Relaxed surfaces of Bi2AsTe (R-3m)

Miller indices refer to the conventional cell with roughly a = 4.5 Å, c = 20.6 Å. A slab's termination, or an adsorbate's site, needn't be the most stable one. Unless it was free, the lattice is the bulk crystal's, which may come from another functional.

A (01-15) slab (12 As, 24 Bi and 12 Te atoms), relaxed in r2SCAN+rVV10 with the first 22 atoms held:
48
Lattice="4.4952 0 0 0 18.763 0 0 0 31.3308" pbc="T T F"
Bi 2.248 6.865 12.007
Bi 0 16.246 12.007
As 2.248 3.997 12.854
As 0 13.378 12.854
Bi 2.248 1.129 13.7
Bi 0 10.51 13.7
Te 0 7.341 14.259
Te 2.248 16.723 14.259
Bi 0 4.172 14.819
Bi 2.248 13.554 14.819
As 0 1.304 15.665
As 2.248 10.686 15.665
Bi 2.248 7.818 16.512
Bi 0 17.199 16.512
Te 2.248 4.649 17.071
Te 0 14.03 17.071
Bi 2.248 1.48 17.63
Bi 0 10.862 17.63
As 0 7.993 18.477
As 2.248 17.375 18.477
Bi 0 5.125 19.324
Bi 2.248 14.507 19.324
As 0 18.447 7.334
Bi 2.248 7.354 8.046
Bi 0 15.883 8.208
Te 2.248 3.197 8.568
Te 0 12.343 8.567
Bi 2.248 0.249 8.994
Bi 0 9.191 9.074
As 2.248 15.845 10.008
As 0 6.498 10.179
Bi 2.248 12.983 10.535
Bi 0 3.664 10.628
Te 0 0.563 11.55
Te 2.248 9.93 11.619
Te 0 2.06 19.712
Te 2.248 11.427 19.781
Bi 2.248 8.326 20.702
Bi 0 17.77 20.795
As 2.248 5.492 21.152
As 0 14.908 21.323
Bi 2.248 2.799 22.257
Bi 0 11.741 22.337
Te 0 8.793 22.762
Te 2.248 18.41 22.763
Bi 2.248 14.87 23.122
Bi 0 4.636 23.284
As 2.248 12.306 23.997
